Relaxed structures: amorphous Sb28Ag20Se52

A learned potential made each cell by melting and quenching, and DFT then relaxed it at 0 K.

A cell of the glass, with its volume free (20 Ag, 28 Sb and 52 Se atoms), relaxed in r2SCAN+rVV10:
100
Lattice="13.923 0 0 0 13.923 0 0 0 13.923" pbc="T T T"
Sb 6.848 10.532 -0.001
Ag 1.553 4.637 0.056
Ag 10.136 4.769 0.071
Se 1.246 1.709 0.238
Ag 0.906 12.969 0.378
Sb 7.225 0.436 0.527
Se 8.179 7.767 0.664
Se 7.76 3.819 0.899
Ag 3.435 0.482 1.135
Se 12.108 13.089 1.165
Se 1.545 10.614 1.288
Se 5.224 9.111 1.462
Se 1.519 6.758 1.626
Se 8.307 11.893 1.629
Sb 11.576 1.775 1.69
Sb 6.159 5.612 1.742
Se 11.54 8.983 1.876
Se 12.083 5.087 1.981
Se 3.993 3.956 2.08
Ag 0.866 3.052 2.395
Sb 3.865 11.072 2.475
Se 5.674 0.722 2.689
Se 9.269 1.419 2.786
Sb 13.206 7.187 3.029
Sb 9.284 7.182 3.145
Se 12.224 12.327 3.433
Ag 3.181 1.731 3.69
Sb 3.194 5.776 3.816
Ag 7.004 12.763 3.903
Se 2.177 13.048 3.937
Sb 0.017 0.485 3.974
Ag 8.87 3.615 4.24
Se 7.176 5.599 4.154
Se 8.144 9.279 4.215
Ag 10.034 13.452 4.343
Se 0.897 4.697 4.407
Se 3.511 9.332 4.399
Ag 5.999 2.61 4.529
Se 11.385 3.657 5.268
Se 11.052 7.229 5.509
Se 13.567 10.397 5.716
Sb 10.18 9.737 5.783
Se 4.363 4.294 5.919
Se 8.451 12.195 5.936
Sb 2.175 2.821 6
Sb 2.241 10.851 6.045
Se 5.062 12.971 6.191
Se 13.654 0.646 6.531
Sb 11.014 1.239 6.579
Se 7.67 1.934 6.65
Sb 13.825 7.961 6.742
Sb 6.595 9.697 7.032
Ag 3.261 6.307 7.34
Sb 3.193 0.266 7.526
Sb 11.366 4.988 7.525
Se 8.733 5.134 7.528
Se 5.795 7.313 7.553
Se 2.236 8.743 7.726
Sb 7.064 13.597 7.749
Ag 13.554 11.99 7.991
Se 0.915 5.186 8.095
Se 8.977 9.205 8.091
Se 11.137 12.819 8.483
Se 11.186 2.599 8.818
Se 2.072 12.248 8.937
Se 12.566 8.321 9.006
Sb 8.183 3.132 9.147
Se 4.674 0.984 9.488
Sb 2.481 3.541 9.473
Se 5.971 10.69 9.53
Se 5.868 4.519 9.565
Ag 9.183 11.325 9.632
Sb 7.423 6.67 9.678
Se 0.516 1.85 10.124
Sb 4.221 8.804 10.148
Sb 0.5 6.79 10.367
Ag 13.343 10.279 10.509
Sb 11.303 0.206 10.746
Se 12.54 5.164 11.013
Ag 5.024 12.801 10.992
Sb 1.773 13.722 11.149
Ag 7.87 9.553 11.395
Se 8.968 13.259 11.449
Se 8.869 4.799 11.458
Se 2.901 10.521 11.637
Se 2.776 4.969 11.661
Se 5.944 7.731 11.832
Se 13.43 12.51 11.792
Se 10.373 9.867 12.029
Se 5.866 1.877 12.315
Ag 13.427 3.06 12.421
Sb 6.447 4.386 12.433
Se 13.772 8.429 12.682
Ag 3.514 2.62 13.072
Se 10.968 2.26 13.213
Ag 12.835 5.757 13.511
Sb 2.293 8.718 13.532
Sb 10.652 7.836 13.596
Ag 10.139 12.059 13.576
Se 5.217 12.704 13.585

A cell of the glass, with its volume free (20 Ag, 28 Sb and 52 Se atoms), relaxed in r2SCAN+rVV10:
100
Lattice="13.9452 0 0 0 13.9452 0 0 0 13.9452" pbc="T T T"
Se 13.448 6.934 0.018
Se 9.943 5.891 0.088
Sb 8.239 11.129 0.254
Se 10.131 13.011 0.353
Ag 4.742 4.951 0.527
Ag 12.15 0.967 0.55
Sb 7.264 0.84 0.935
Se 13.22 3.316 1.088
Se 1.271 10.005 1.087
Sb 11.788 11.018 1.089
Ag 1.149 5.303 1.22
Se 5.207 9.724 1.153
Sb 2.918 12.048 1.268
Se 4.712 0.897 1.355
Ag 7.344 7.82 1.424
Se 0.858 13.774 1.447
Se 9.671 9.627 1.795
Se 2.951 3.666 2.12
Sb 3.106 8.472 2.194
Se 6.891 12.311 2.319
Sb 8.153 4.27 2.949
Se 5.182 6.283 3.146
Se 8.214 1.586 3.234
Ag 1.654 1.535 3.268
Se 11.947 12.352 3.259
Sb 11.274 1.896 3.369
Se 12.503 8.4 3.36
Se 8.646 7.066 3.521
Se 10.655 4.403 3.702
Se 1.27 6.341 3.824
Ag 4.561 13.815 3.827
Se 2.826 11.764 4.019
Sb 3.344 4.799 4.397
Sb 8.357 11.878 4.469
Se 13.507 2.789 4.565
Sb 13.407 10.528 4.564
Ag 10.196 8.812 4.753
Ag 3.356 9.49 4.949
Sb 6.677 6.967 5.207
Se 6.735 9.909 5.241
Ag 6.01 1.842 5.314
Se 3.304 1.664 5.452
Se 7.268 4.165 5.452
Sb 13.299 6.62 5.581
Se 10.473 0.906 5.779
Se 0.016 13.346 5.934
Ag 4.801 11.763 6.008
Se 6.897 13.381 6.037
Ag 10.072 4.646 6.302
Se 11.358 10.737 6.285
Se 3.796 7.528 6.467
Sb 12.81 1.573 6.766
Se 0.571 8.595 6.863
Sb 2.389 13.609 6.882
Ag 8.492 2.264 6.996
Ag 8.5 9.172 7.08
Se 0.601 4.706 7.269
Se 10.366 7.275 7.321
Se 4.447 3.989 8.002
Sb 5.351 8.502 8.319
Sb 12.371 9.309 8.275
Ag 2.435 6.019 8.438
Se 7.431 5.912 8.466
Ag 1.745 10.574 8.615
Se 4.245 10.857 8.598
Se 1.551 1.147 8.865
Se 10.819 3.904 8.874
Sb 4.024 1.756 9.315
Se 13.501 11.76 9.284
Se 7.748 10.386 9.375
Se 9.859 13.586 9.354
Sb 7.149 13.725 9.355
Se 7.559 2.334 9.48
Sb 13.357 4.373 9.525
Sb 9.648 6.313 9.698
Sb 10.233 10.965 9.682
Sb 5.726 4.754 10.156
Se 12.772 6.798 10.209
Se 4.102 7.051 10.188
Ag 11.084 1.79 10.564
Se 1.64 9.224 11.115
Ag 4.849 11.313 11.126
Ag 8.479 8.635 11.281
Se 3.497 3.026 11.459
Sb 0.976 6.819 11.831
Sb 0.03 11.302 11.853
Se 6.51 13.198 11.897
Ag 9.32 13.867 11.942
Se 12.934 0.21 12.007
Se 10.622 10.048 12.029
Se 2.399 12.583 12.098
Sb 8.527 4.401 12.386
Ag 4.965 1.245 12.588
Sb 4.816 8.785 12.604
Se 6.948 7.331 12.834
Se 10.073 2.408 12.948
Sb 1.291 0.923 12.996
Sb 12.061 4.646 13.158
Se 6.624 3.406 13.794
Se 3.25 6.963 13.82

A cell of the glass, with its volume free (20 Ag, 28 Sb and 52 Se atoms), relaxed in r2SCAN+rVV10:
100
Lattice="13.9132 0 0 0 13.9132 0 0 0 13.9132" pbc="T T T"
Sb 11.143 10.518 0.497
Sb 1.365 3.154 0.822
Se 3.818 4.507 0.86
Ag 12.601 6.635 0.931
Se 5.803 11.271 0.955
Sb 10.217 2.118 1.221
Se 10.468 4.713 1.397
Se 9.487 12.504 1.398
Ag 0.684 13.436 1.539
Ag 5.714 8.707 1.597
Se 12.709 1.592 1.719
Sb 3.885 13.752 1.706
Se 10.692 8.281 1.85
Se 6.302 1.118 1.926
Ag 6.253 3.8 2.076
Se 6.886 6.39 2.301
Se 12.774 11.653 2.526
Ag 8.015 10.464 2.588
Se 0.338 8.057 2.707
Se 2.056 1.346 2.831
Sb 2.526 6.554 2.806
Sb 1.201 10.507 2.845
Se 0.878 4.548 3.041
Ag 12.215 5.122 3.369
Ag 7.887 13.517 3.388
Se 4.498 9.542 3.802
Ag 12.654 2.195 4.201
Se 4.487 3.386 4.193
Sb 8.702 6.504 4.217
Sb 11.438 9.112 4.32
Sb 5.989 11.573 4.451
Se 9.518 3.044 4.705
Se 8.751 9.127 4.713
Ag 6.998 3.512 4.832
Se 4.054 13.201 4.842
Se 11.81 6.811 5.369
Se 0.833 10.5 5.441
Se 2.413 6.584 5.473
Sb 1.066 13.064 5.543
Sb 9.108 0.54 5.589
Ag 4.878 7.795 5.707
Ag 5.135 1.401 5.832
Se 12.314 13.852 5.993
Se 6.824 6.114 6.094
Se 12.985 3.739 6.271
Sb 3.938 4.648 6.363
Se 2.057 2.819 6.732
Sb 10.562 4.312 6.87
Sb 9.297 11.746 6.939
Se 6.723 11.106 6.957
Se 7.246 1.44 7.31
Se 11.612 10.21 7.368
Se 4.033 9.448 7.676
Sb 1.621 8.355 8.035
Sb 12.949 1.416 8.094
Se 1.439 13 8.102
Ag 3.392 0.856 8.218
Ag 5.294 2.909 8.455
Sb 8.154 6.39 8.504
Se 10.552 2.376 8.715
Sb 11.03 8.13 8.85
Sb 6.329 13.368 8.947
Se 2.827 6.152 9.02
Se 13.078 6.62 8.984
Ag 3.626 11.946 8.997
Sb 1.375 3.914 9.06
Se 7.431 8.744 9.27
Ag 13.587 11.234 9.272
Se 8.876 12.637 9.377
Se 6.314 5.008 9.718
Ag 11.687 4.534 9.765
Se 11.985 13.275 9.767
Sb 4.912 8.816 10.123
Se 3.333 2.771 10.243
Se 1.611 9.735 10.282
Ag 9.049 10.393 10.707
Se 6.451 1.266 10.85
Se 11.745 9.806 10.768
Sb 8.26 3.581 10.885
Se 5.255 11.209 11.045
Se 9.743 5.889 11.185
Sb 0.766 7.352 11.557
Sb 2.312 13.706 11.7
Se 0.348 1.589 11.764
Sb 12.36 13.867 12.282
Se 10.499 1.87 12.483
Se 12.393 8.29 12.521
Ag 11.53 4.456 12.62
Sb 3.925 6.001 12.655
Se 6.005 7.543 13.057
Se 0.031 5.19 13.155
Se 8.704 9.619 13.166
Ag 3.643 10.604 13.212
Ag 6.723 0.921 13.34
Se 3.77 1.172 13.325
Se 7.31 3.838 13.324
Se 1.314 11.975 13.321
Sb 7.688 12.047 13.303
Se 2.562 8.094 13.499
Sb 8.306 6.281 13.789

A cell of the glass, with its volume free (20 Ag, 28 Sb and 52 Se atoms), relaxed in r2SCAN+rVV10:
100
Lattice="14.0053 0 0 0 14.0053 0 0 0 14.0053" pbc="T T T"
Sb 3.488 4.634 0.407
Sb 10.813 8.343 0.411
Se 11.89 10.678 0.989
Se 8.565 1.441 1.061
Se 1.635 9.44 1.06
Se 9.208 5.358 1.199
Sb 10.539 12.997 1.16
Se 13.058 0.219 1.327
Ag 0.52 11.837 1.276
Se 7.63 12.088 1.484
Ag 11.019 2.019 1.618
Sb 6.905 9.592 1.595
Ag 6.914 6.573 1.69
Sb 7.283 3.52 1.851
Se 12.451 7.008 2.037
Sb 2.047 1.407 2.098
Se 4.582 2.216 2.442
Se 2.683 12.892 2.484
Se 2.266 5.508 2.578
Sb 0.671 8.144 3.067
Se 9.031 9.119 3.114
Se 12.012 3.553 3.449
Se 5.29 10.3 3.514
Sb 10.031 5.152 3.675
Ag 1.222 3.613 3.945
Se 10.798 12.903 3.92
Se 13.544 10.419 3.99
Se 6.058 6.394 4.118
Ag 9.698 1.228 4.179
Sb 8.642 11.521 4.209
Ag 4.059 4.533 4.319
Sb 4.152 8.064 4.28
Se 8.17 3.379 4.366
Sb 1.665 11.977 4.813
Sb 4.117 1.157 4.942
Se 6.449 13.99 4.909
Se 0.238 0.131 4.999
Sb 10.456 7.967 5.477
Sb 13.766 5.94 5.731
Ag 11.663 2.676 5.927
Se 0.27 3.484 6.34
Se 5.028 3.105 6.355
Se 10.111 10.402 6.431
Ag 12.913 10.417 6.55
Sb 5.72 12.26 6.739
Se 8.526 6.837 6.796
Sb 7.162 9.048 6.792
Se 4.641 8.301 6.888
Se 10.55 0.538 7.042
Se 1.833 6.893 6.962
Ag 2.765 4.179 7.092
Se 3.405 13.333 7.149
Ag 5.265 5.768 7.235
Sb 12.964 13.316 7.19
Se 11.871 6.75 7.444
Se 1.37 10.63 7.926
Se 10.629 3.786 8.4
Ag 2.713 1.5 8.517
Ag 9.31 12.098 8.596
Se 7.036 13.266 8.709
Ag 11.88 8.934 8.814
Se 0.067 0.834 8.924
Se 6.842 4.61 8.97
Sb 0.754 8.331 8.995
Se 6.816 8.873 9.393
Se 11.644 11.383 9.406
Sb 10.832 1.527 9.534
Se 13.959 5.276 9.649
Se 3.235 3.742 9.763
Sb 3.894 10.8 9.802
Ag 0.692 12.392 9.804
Sb 6.042 2.323 10.229
Sb 9.236 8.408 10.425
Ag 7.211 11.361 10.443
Sb 11.477 5.279 10.465
Se 3.294 13.23 10.586
Se 2.688 8.536 10.744
Se 8.517 1.398 10.755
Sb 6.031 5.987 11.106
Sb 1.116 3.555 11.193
Se 8.5 6.429 11.923
Sb 11.763 11.01 12.075
Se 5.146 10.569 12.225
Se 12.288 7.974 12.251
Se 8.954 10.198 12.314
Se 6.03 3.751 12.43
Se 0.383 11.955 12.439
Se 10.801 13.465 12.366
Se 11.893 3.681 12.484
Sb 13.516 0.396 12.708
Ag 8.019 12.83 12.676
Ag 0.858 8.433 12.751
Se 5.983 0.432 12.854
Ag 9.668 2.457 12.904
Se 1.577 5.565 12.86
Sb 3.988 12.891 13.082
Se 2.096 1.429 13.519
Ag 3.71 8.879 13.638
Ag 13.085 5.632 13.87
Se 5.015 6.693 13.95

A cell of the glass, with its volume free (20 Ag, 28 Sb and 52 Se atoms), relaxed in r2SCAN+rVV10:
100
Lattice="13.9092 0 0 0 13.9092 0 0 0 13.9092" pbc="T T T"
Sb 3.875 7.53 0.108
Se 2.029 9.453 0.157
Sb 7.248 2.429 0.431
Ag 12.474 4.344 0.396
Ag 0.221 6.608 0.393
Sb 13.784 0.871 0.596
Se 11.238 0.45 0.712
Se 9.437 3.897 0.84
Ag 7.852 6.086 0.784
Sb 10.123 10.838 1.305
Se 5.996 11.029 1.26
Se 9.194 8.399 1.625
Se 8.031 0.207 1.75
Se 12.578 10.076 1.69
Sb 5.458 13.467 1.927
Se 2.245 12.618 2.476
Se 2.491 2.715 2.648
Se 12.624 3.173 2.734
Sb 1.59 10.159 2.669
Sb 3.506 5.064 2.8
Se 1.29 6.602 2.788
Se 6.429 6.808 2.85
Sb 9.679 2.845 3.243
Se 3.951 9.115 3.326
Sb 7.766 9.365 3.596
Se 9.606 11.401 3.75
Se 6.894 3.014 3.844
Sb 13.139 5.41 3.902
Se 9.783 5.235 4.18
Se 12.382 13.72 4.314
Ag 12.278 11.073 4.407
Ag 5.394 10.934 4.587
Ag 4.641 13.784 4.645
Ag 0.801 12.712 4.829
Sb 1.223 1.962 4.928
Sb 7.228 5.444 4.9
Se 3.926 5.409 5.348
Sb 11.155 7.884 5.313
Se 7.019 12.775 5.38
Sb 3.136 7.95 5.518
Se 0.431 4.305 5.925
Se 8.667 8.34 5.879
Ag 6.775 1.582 6.032
Se 3.617 1.932 6.076
Se 2.948 12.136 6.249
Ag 11.714 3.866 6.393
Se 5.41 8.714 6.431
Se 10.164 1.826 6.504
Se 12.308 9.791 6.679
Ag 0.912 10.593 6.839
Sb 11.847 13.693 6.84
Se 11.152 6.223 7.364
Se 0.122 1.169 7.638
Sb 6.911 11.989 7.888
Sb 3.099 0.157 8.029
Sb 13.747 7.179 8.083
Se 7.502 4.119 8.205
Ag 4.581 10.284 8.319
Se 9.33 12.439 8.448
Se 5.838 0.492 8.473
Ag 8.762 6.396 8.578
Ag 6.069 7.528 8.606
Se 2.099 8.737 8.647
Sb 2.911 4.394 8.814
Sb 9.097 2.188 8.93
Ag 13.207 3.237 8.864
Ag 10.731 10.226 8.99
Se 8.182 8.844 9.326
Se 13.643 11.713 9.305
Se 0.638 5.238 9.811
Se 10.916 3.832 9.959
Se 4.549 6.082 9.99
Se 12.397 8.285 9.981
Se 3.499 11.798 10.143
Sb 0.108 0.094 10.579
Se 11.376 0.208 10.592
Sb 1.428 10.221 10.63
Se 3.304 2.621 10.691
Sb 6.397 4.367 10.915
Ag 10.692 6.383 10.877
Ag 5.929 0.399 11.109
Se 7.051 11.734 11.489
Se 10.544 10.143 11.848
Se 4.921 8.727 11.894
Sb 7.87 8.908 11.888
Se 8.11 1.713 11.964
Se 8.168 6.087 11.97
Sb 10.945 2.252 12.269
Se 2.121 6.245 12.535
Se 13.74 2.685 12.572
Sb 4.752 11.278 12.677
Ag 10.995 12.513 12.757
Se 0.206 12.64 12.9
Sb 12.658 9.056 12.956
Sb 2.942 3.762 13.075
Se 4.673 0.683 13.533
Se 5.314 4.778 13.479
Se 11.608 6.737 13.548
Ag 8.25 12.491 13.639
Ag 2.597 13.095 13.736

A cell of the glass, with its volume free (20 Ag, 28 Sb and 52 Se atoms), relaxed in r2SCAN+rVV10:
100
Lattice="13.9527 0 0 0 13.9527 0 0 0 13.9527" pbc="T T T"
Se 12.182 6.23 0.181
Ag 10.237 8.396 0.219
Ag 3.831 13.934 0.177
Se 0.232 3.039 0.328
Se 5.424 7.896 0.436
Ag 3.451 9.653 0.351
Sb 10.405 4.336 0.719
Sb 11.278 0.851 0.828
Ag 6.748 3.644 0.823
Sb 7.28 0.283 1.112
Sb 13.066 10.803 1.133
Se 4.101 3.829 1.254
Sb 7.075 9.676 1.428
Se 10.779 12.455 1.799
Se 1.133 8.915 2.009
Se 11.327 9.284 2.368
Se 8.423 2.255 2.509
Ag 2.359 13.417 2.583
Se 4.815 10.385 2.691
Se 4.642 0.61 2.805
Sb 3.478 5.824 2.905
Se 10.328 5.618 3.026
Sb 13.191 7.386 3.261
Se 13.766 1.245 3.394
Sb 7.789 5.62 3.434
Se 1.09 5.181 3.605
Se 7.764 12.33 3.637
Se 0.551 12.02 3.724
Se 7.608 8.151 3.992
Ag 10.804 13.114 4.242
Sb 5.279 12.494 4.252
Se 4.702 4.093 4.517
Sb 1.92 9.921 4.508
Ag 6.934 2.466 4.591
Sb 11.742 2.462 4.564
Ag 5.14 8.488 4.748
Sb 1.623 2.706 4.913
Ag 9.718 8.621 5.351
Ag 8.323 0.184 5.483
Se 13.855 8.696 5.46
Ag 8.176 11.017 5.913
Se 7.92 4.88 5.967
Se 11.48 6.836 5.964
Se 10.753 10.937 6.088
Se 2.619 0.367 6.239
Se 10.777 0.768 6.247
Se 3.431 7.244 6.23
Sb 0.362 13.096 6.198
Se 13.489 3.046 6.434
Se 6.18 1.298 6.832
Se 5.78 10.411 6.808
Sb 10.387 4.808 7.009
Sb 4.644 5.06 6.951
Sb 0.634 5.935 7.335
Se 1.59 11.006 7.273
Se 2.394 3.869 7.655
Ag 6.735 12.741 7.812
Ag 3.893 12.147 7.892
Sb 8.178 2.255 8.204
Sb 7.256 9.054 8.52
Se 12.139 8.766 8.616
Sb 10.473 10.954 8.622
Ag 2.312 0.863 8.812
Sb 3.407 8.721 8.782
Se 9.285 6.311 8.952
Se 12.806 4.966 9.08
Se 12.527 12.395 9.274
Se 8.66 13.891 9.324
Se 5.529 7.262 9.525
Se 1.502 7.173 9.584
Se 6.73 3.438 10.025
Sb 13.81 10.235 10.142
Se 0.285 1.867 10.197
Se 6.623 10.912 10.175
Se 4.203 13.398 10.185
Sb 11.435 6.844 10.323
Ag 4.579 2.024 10.431
Sb 11.758 1.146 10.881
Ag 6.923 0.347 11.177
Ag 8.218 5.497 11.166
Sb 2.208 12.052 11.299
Se 2.733 3.608 11.366
Se 3.395 9.749 11.41
Se 11.183 3.514 11.766
Sb 8.553 11.159 11.92
Ag 6.327 7.857 11.962
Se 8.935 8.59 11.995
Ag 8.381 2.891 12.117
Sb 13.808 4.906 12.532
Ag 1.262 8.625 12.534
Se 12.743 9.544 12.51
Sb 1.443 1.543 12.577
Se 12.833 13.759 12.921
Sb 4.016 5.217 12.98
Se 9.218 0.608 13.141
Se 5.72 1.444 13.208
Se 6.54 11.59 13.546
Se 8.26 5.529 13.746
Se 1.852 6.411 13.763
Se 2.198 11.988 13.923
